Relaxed surfaces of IrMnB2Fe2 (I41md)

Miller indices refer to the conventional cell with roughly a = 3.0 Å, c = 27.5 Å. A slab's termination, or an adsorbate's site, needn't be the most stable one. Unless it was free, the lattice is the bulk crystal's, which may come from another functional.

A (112) slab (24 B, 24 Fe, 12 Ir and 12 Mn atoms), relaxed in r2SCAN with the first 24 atoms held:
72
Lattice="4.2204 0 0 0 13.8328 0 0 0 25.6424" pbc="T T F"
B 3.165 2.393 11.331
B 0 9.309 11.331
Fe 1.055 3.052 11.433
Fe 2.11 9.969 11.433
Fe 3.165 4.537 11.662
Fe 0 11.454 11.662
Ir 1.055 5.965 11.882
Ir 2.11 12.881 11.882
Mn 0 0.643 12.129
Mn 3.165 7.56 12.129
B 2.11 1.274 12.226
B 1.055 8.19 12.226
B 1.055 2.071 13.417
B 2.11 8.987 13.417
Fe 3.165 2.73 13.518
Fe 0 9.647 13.518
Fe 1.055 4.215 13.748
Fe 2.11 11.132 13.748
Ir 3.165 5.643 13.968
Ir 0 12.559 13.968
Mn 2.11 0.321 14.214
Mn 1.055 7.238 14.214
B 0 0.952 14.311
B 3.165 7.868 14.311
B 3.147 3.155 7.24
B 0.018 10.072 7.24
Fe 1.005 3.741 7.452
Fe 3.149 5.219 7.482
Fe 2.16 10.657 7.452
Fe 0.016 12.136 7.482
Mn 4.191 1.265 7.761
Ir 1.044 6.577 7.844
Mn 3.195 8.181 7.761
Ir 2.121 13.493 7.844
B 2.097 1.9 7.86
B 1.068 8.816 7.86
B 1.059 2.665 9.212
B 2.107 9.581 9.212
Fe 3.159 3.364 9.409
Fe 0.007 10.281 9.409
Fe 1.052 4.821 9.599
Fe 2.113 11.737 9.599
Ir 3.162 6.291 9.804
Ir 0.003 13.208 9.804
Mn 2.118 0.987 10.027
Mn 1.047 7.903 10.027
B 0.007 1.576 10.119
B 3.158 8.493 10.119
B 3.161 1.741 15.5
B 0.004 8.658 15.5
Fe 1.069 2.403 15.618
Fe 2.096 9.319 15.618
Fe 3.171 3.868 15.822
Fe 4.215 10.785 15.822
Ir 1.063 5.343 16.042
Ir 2.102 12.259 16.042
Mn 4.22 0.026 16.275
Mn 3.166 6.942 16.275
B 2.102 0.63 16.446
B 1.064 7.546 16.446
Fe 3.197 2.036 17.627
Fe 4.189 8.952 17.627
B 1.07 1.422 17.766
B 2.095 8.338 17.766
Fe 1.083 3.585 17.941
Fe 2.083 10.501 17.941
Ir 3.183 5.026 18.003
Ir 4.203 11.942 18.003
B 4.218 0.22 18.405
B 3.168 7.136 18.405
Mn 1.043 6.488 18.549
Mn 2.122 13.404 18.549

A (110) slab (20 B, 20 Fe, 10 Ir and 10 Mn atoms), relaxed in r2SCAN:
60
Lattice="4.2204 0 0 -2.1102 13.6709 0 0 0 23.816" pbc="T T F"
Mn 2.102 1.547 7.016
B 0.006 2.164 7.246
B 0.019 10.226 7.22
Fe 0.018 12.301 7.174
Ir 0.018 0.026 7.344
Fe 2.162 10.838 7.346
Mn -1.025 8.429 8.008
B 1.067 9.071 8.011
B 3.147 3.251 8.058
Fe 3.137 5.41 8.178
Fe 1.023 3.837 8.276
Ir 1.042 6.834 8.324
B 2.113 2.268 9.248
B 2.103 10.029 9.24
Ir 2.122 0.033 9.334
Mn -0.005 1.651 9.327
Fe 0.007 10.753 9.335
Fe 2.113 12.219 9.334
B 1.055 3.221 10.342
Fe 3.155 3.896 10.303
Fe 1.048 5.372 10.315
Ir 3.158 6.867 10.294
Mn 1.041 8.488 10.275
B -1.066 9.086 10.287
Ir 4.214 0.03 11.431
Mn 2.111 1.639 11.413
B 0 2.258 11.415
B -0.007 10.075 11.374
Fe 2.116 10.727 11.397
Fe -0.01 12.237 11.412
B 3.159 3.239 12.442
Fe 1.061 3.891 12.419
Fe 3.156 5.402 12.404
Ir 1.049 6.866 12.385
Mn -1.054 8.475 12.402
B 1.056 9.093 12.401
Ir 2.103 0.032 13.522
Mn -0.014 1.653 13.541
B 2.099 2.251 13.529
B 2.11 10.057 13.474
Fe -0.011 10.731 13.513
Fe 2.103 12.207 13.501
Fe 3.173 3.917 14.481
Fe 1.057 5.384 14.482
Ir -1.044 6.868 14.482
Mn 1.05 8.486 14.489
B 1.048 3.193 14.576
B -1.053 9.103 14.568
Ir 4.207 -0.001 15.492
Fe 2.078 10.672 15.54
Fe -0.028 12.246 15.638
Mn 2.14 1.594 15.809
B 0.012 2.237 15.804
B -0.018 10.087 15.758
Fe 1.107 4.004 16.469
Ir 1.073 6.862 16.472
B 3.183 3.391 16.597
Fe 3.183 5.466 16.642
B 1.06 9 16.57
Mn -1.064 8.383 16.8

A (001) slab (4 B, 4 Fe, 2 Ir and 2 Mn atoms, net moment 0.4 μB), relaxed in r2SCAN with the first 5 atoms held:
12
Lattice="2.9843 0 0 0 2.9843 0 0 0 26.4883" pbc="T T F"
B 1.492 1.492 10.856
B 0 1.492 11.825
Fe 1.492 0 12.493
Fe 0 1.492 13.995
Ir 1.492 0 15.44
Fe 0 0 7.212
Ir 1.492 1.492 8.591
Mn 0 0 10.219
Mn 0 1.492 17.094
B 1.492 0 17.683
B 1.492 1.492 18.783
Fe 0 0 19.146

A (114) slab (24 B, 24 Fe, 12 Ir and 12 Mn atoms, net moment 0.4 μB), relaxed in r2SCAN with the first 28 atoms held:
72
Lattice="4.2204 0 0 2.1102 14.3075 0 0 0 26.1319" pbc="T T F"
Fe 3.165 3.609 10.825
B 2.11 0.298 10.907
B 4.22 8.378 11.193
Ir 1.055 4.989 11.251
Fe 2.11 9.015 11.39
Mn 3.165 6.531 11.727
Fe 4.22 10.451 11.833
B 1.055 7.14 11.915
B 1.055 0.913 12.201
Ir 2.11 11.831 12.259
Fe 3.165 1.55 12.398
Mn 4.22 13.373 12.735
Fe 1.055 2.986 12.841
B 2.11 13.983 12.923
B 2.11 7.755 13.209
Ir 3.165 4.366 13.267
Fe 4.22 8.393 13.406
Mn 1.055 5.908 13.743
Fe 2.11 9.829 13.849
B 3.165 6.518 13.931
B 3.165 0.29 14.217
Ir 4.22 11.209 14.275
Fe 1.055 0.928 14.414
Mn 2.11 12.751 14.751
Fe 3.165 2.364 14.857
B 4.22 13.36 14.939
B 4.22 7.133 15.225
Ir 1.055 3.744 15.283
B 4.247 9.771 7.262
Ir 1.122 6.339 7.432
Mn 3.235 7.845 7.593
Fe 2.18 10.31 7.563
B 5.322 8.472 7.7
Fe 4.251 11.765 7.799
B 1.04 2.239 8.275
Ir 2.133 13.029 8.363
Mn 2.082 0.312 8.517
Fe 3.112 2.79 8.548
B 4.204 0.919 8.709
Fe 1.036 4.209 8.808
Ir 3.158 5.609 9.197
B 2.118 8.994 9.178
Fe 4.24 9.639 9.451
Mn 5.265 7.187 9.712
Fe 2.119 11.047 9.845
B 3.161 7.752 9.886
B 3.166 1.497 10.151
Ir 4.228 12.464 10.263
Fe 1.047 2.156 10.445
Mn 2.116 14.027 10.71
Fe 2.097 7.755 15.433
Mn 3.156 5.306 15.733
Fe 4.219 9.177 15.841
B 1.054 5.882 15.995
B 3.165 13.976 16.221
Ir 2.109 10.59 16.275
Fe 3.186 0.29 16.43
Mn 4.226 12.134 16.723
Fe 1.059 1.743 17.015
B 2.105 12.698 16.98
Ir 3.167 3.162 17.258
B 2.088 6.475 17.412
Fe 4.181 7.098 17.373
Mn 1.032 4.538 17.937
B 3.163 5.206 17.884
Fe 2.087 8.585 17.909
Ir 4.206 9.985 18.168
Fe 3.209 13.855 18.326
B 5.302 13.284 18.407
Fe 3.187 1.111 18.69
Mn 2.125 11.343 18.924
B 4.219 12.01 18.873

A (116) slab (24 B, 24 Fe, 12 Ir and 12 Mn atoms), relaxed in r2SCAN with the first 28 atoms held:
72
Lattice="4.2204 0 0 0 15.0655 0 0 0 25.2022" pbc="T T F"
Fe 1.055 3.575 10.383
Fe 0 11.108 10.383
Ir 3.165 4.886 10.99
Ir 2.11 12.418 10.99
B 3.165 0.719 11.386
B 2.11 8.252 11.386
Fe 1.055 1.325 11.666
Mn 1.055 6.35 11.668
Fe 0 8.857 11.666
Mn 0 13.883 11.668
B 3.165 6.929 11.936
B 2.11 14.461 11.936
Fe 3.165 2.688 12.298
Fe 2.11 10.221 12.298
Ir 1.055 3.999 12.905
Ir 0 11.532 12.905
B 0 7.365 13.301
B 1.055 14.898 13.301
Fe 3.165 0.438 13.581
Mn 3.165 5.463 13.583
Fe 2.11 7.971 13.581
Mn 2.11 12.996 13.583
B 1.055 6.042 13.851
B 0 13.575 13.851
Fe 1.055 1.801 14.212
Fe 0 9.334 14.212
Ir 3.165 3.112 14.819
Ir 2.11 10.645 14.819
Ir 3.243 6.724 7.379
Ir 2.032 14.257 7.379
Mn 4.144 0.651 7.739
B 3.137 2.587 7.673
Mn 1.131 8.183 7.739
B 2.139 10.12 7.673
B 2.053 1.252 7.943
B 3.222 8.785 7.942
Fe 0.979 3.088 8.019
Fe 0.076 10.62 8.019
Fe 3.128 4.453 8.469
Fe 2.147 11.986 8.469
Ir 1.034 5.77 9.047
Ir 0.021 13.303 9.047
B 1.044 1.594 9.467
B 0.011 9.126 9.467
Fe 3.147 2.189 9.823
Mn 3.15 7.266 9.755
Fe 2.129 9.721 9.823
Mn 2.126 14.799 9.755
B 0.005 0.272 10.007
B 1.05 7.805 10.007
B 2.108 6.474 15.206
B 3.168 14.007 15.206
Mn 1.04 4.58 15.452
Fe 4.201 7.061 15.493
Mn 0.015 12.113 15.452
Fe 1.075 14.594 15.493
B 3.161 5.11 15.79
B 2.115 12.643 15.79
Fe 3.171 0.894 16.262
Fe 2.105 8.427 16.262
Ir 1.058 2.261 16.694
Ir 4.218 9.793 16.694
B 4.19 5.511 17.278
Fe 2.063 6.08 17.28
B 1.086 13.043 17.278
Fe 3.213 13.613 17.28
Mn 3.144 3.517 17.56
B 1.057 4.199 17.586
Mn 2.132 11.05 17.56
B 4.218 11.732 17.586
Fe 1.073 0.048 17.844
Fe 4.202 7.581 17.844
